Relaxed crystal structures

HfNbB3 (Cmcm), relaxed in r2SCAN+rVV10:
{"group": "Cmcm", "cell": {"a": 3.381, "b": 19.599, "c": 3.151}, "sites": [["Hf", "4c", 0, 0.0698, 0.25], ["Nb", "4c", 0, 0.7959, 0.25], ["B", "4c", 0, 0.3838, 0.25], ["B", "4c", 0, 0.4767, 0.25], ["B", "4c", 0, 0.6652, 0.25]]}

Hf2InB2 (P-6m2), relaxed in r2SCAN+rVV10:
{"group": "P-6m2", "cell": {"a": 3.186, "c": 8.313}, "sites": [["Hf", "2h", "1/3", "2/3", 0.3005], ["In", "1a", 0, 0, 0], ["B", "1b", 0, 0, 0.5], ["B", "1f", "2/3", "1/3", 0.5]]}

HfTaB4 (P6/mmm), relaxed in r2SCAN+rVV10:
{"group": "P6/mmm", "cell": {"a": 3.11, "c": 6.748}, "sites": [["Hf", "1a", 0, 0, 0], ["Ta", "1b", 0, 0, 0.5], ["B", "4h", "1/3", "2/3", 0.2559]]}

HfBCl (P-3m1), relaxed in r2SCAN+rVV10:
{"group": "P-3m1", "cell": {"a": 3.24, "c": 9.958}, "sites": [["Hf", "2c", 0, 0, 0.1627], ["B", "2d", "1/3", "2/3", 0.0001], ["Cl", "2d", "1/3", "2/3", 0.3439]]}

HfBF (P-3m1), relaxed in r2SCAN+rVV10:
{"group": "P-3m1", "cell": {"a": 3.111, "c": 8.287}, "sites": [["Hf", "2c", 0, 0, 0.1994], ["B", "2d", "1/3", "2/3", 0.0004], ["F", "2d", "1/3", "2/3", 0.3666]]}

HfBCl (R3m), relaxed in r2SCAN+rVV10:
{"group": "R3m", "cell": {"a": 3.242, "c": 29.754}, "sites": [["Hf", "3a", 0, 0, 0.0542], ["Hf", "3a", 0, 0, 0.9452], ["B", "3a", 0, 0, 0.333], ["B", "3a", 0, 0, 0.6664], ["Cl", "3a", 0, 0, 0.4479], ["Cl", "3a", 0, 0, 0.2182]]}

HfBBr (R3m), relaxed in r2SCAN+rVV10:
{"group": "R3m", "cell": {"a": 3.313, "c": 31.132}, "sites": [["Hf", "3a", 0, 0, 0.0515], ["Hf", "3a", 0, 0, 0.9488], ["B", "3a", 0, 0, 0.3335], ["B", "3a", 0, 0, 0.6668], ["Br", "3a", 0, 0, 0.4472], ["Br", "3a", 0, 0, 0.2197]]}

HfBBr (P-3m1), relaxed in r2SCAN+rVV10:
{"group": "P-3m1", "cell": {"a": 3.315, "c": 10.412}, "sites": [["Hf", "2c", 0, 0, 0.1531], ["B", "2d", "1/3", "2/3", -0.0002], ["Br", "2d", "1/3", "2/3", 0.34]]}

Hf2B3Cl (P-3m1), relaxed in r2SCAN+rVV10:
{"group": "P-3m1", "cell": {"a": 3.182, "c": 16.912}, "sites": [["Hf", "2c", 0, 0, 0.1022], ["Hf", "2c", 0, 0, 0.3005], ["B", "2d", "1/3", "2/3", 0.0003], ["B", "2d", "1/3", "2/3", 0.2032], ["B", "2d", "1/3", "2/3", 0.7971], ["Cl", "2d", "1/3", "2/3", 0.4078]]}

Hf2B3Cl (P-3m1), relaxed in r2SCAN:
{"group": "P-3m1", "cell": {"a": 3.188, "c": 17.256}, "sites": [["Hf", "2c", 0, 0, 0.1003], ["Hf", "2c", 0, 0, 0.2949], ["B", "2d", "1/3", "2/3", 0.0003], ["B", "2d", "1/3", "2/3", 0.1995], ["B", "2d", "1/3", "2/3", 0.8008], ["Cl", "2d", "1/3", "2/3", 0.4003]]}

HfBCl (Cmcm), relaxed in r2SCAN+rVV10:
{"group": "Cmcm", "cell": {"a": 3.263, "b": 19.165, "c": 3.15}, "sites": [["Hf", "4c", 0, 0.0758, 0.25], ["B", "4c", 0, 0.4798, 0.25], ["Cl", "4c", 0, 0.6768, 0.25]]}

Mg2HfB6 (P6/mmm), relaxed in r2SCAN+rVV10:
{"group": "P6/mmm", "cell": {"a": 3.094, "c": 10.546}, "sites": [["Hf", "1a", 0, 0, 0], ["Mg", "2e", 0, 0, 0.3352], ["B", "4h", "1/3", "2/3", 0.1644], ["B", "2d", "1/3", "2/3", 0.5]]}

HfBH (R-3m), relaxed in PBEsol:
{"group": "R-3m", "cell": {"a": 3.168, "c": 18.865}, "sites": [["Hf", "6c", 0, 0, 0.4111], ["B", "6c", 0, 0, 0.1648], ["H", "6c", 0, 0, 0.3036]]}

HfBO (P-3m1), relaxed in r2SCAN+rVV10:
{"group": "P-3m1", "cell": {"a": 3.168, "c": 8.122}, "sites": [["Hf", "2c", 0, 0, 0.2209], ["B", "2d", "1/3", "2/3", -0.0145], ["O", "2d", "1/3", "2/3", 0.344]]}

HfBF (P-3m1), relaxed in PBEsol:
{"group": "P-3m1", "cell": {"a": 3.103, "c": 9.129}, "sites": [["Hf", "2c", 0, 0, 0.1808], ["B", "2d", "1/3", "2/3", 0.0003], ["F", "2d", "1/3", "2/3", 0.3332]]}
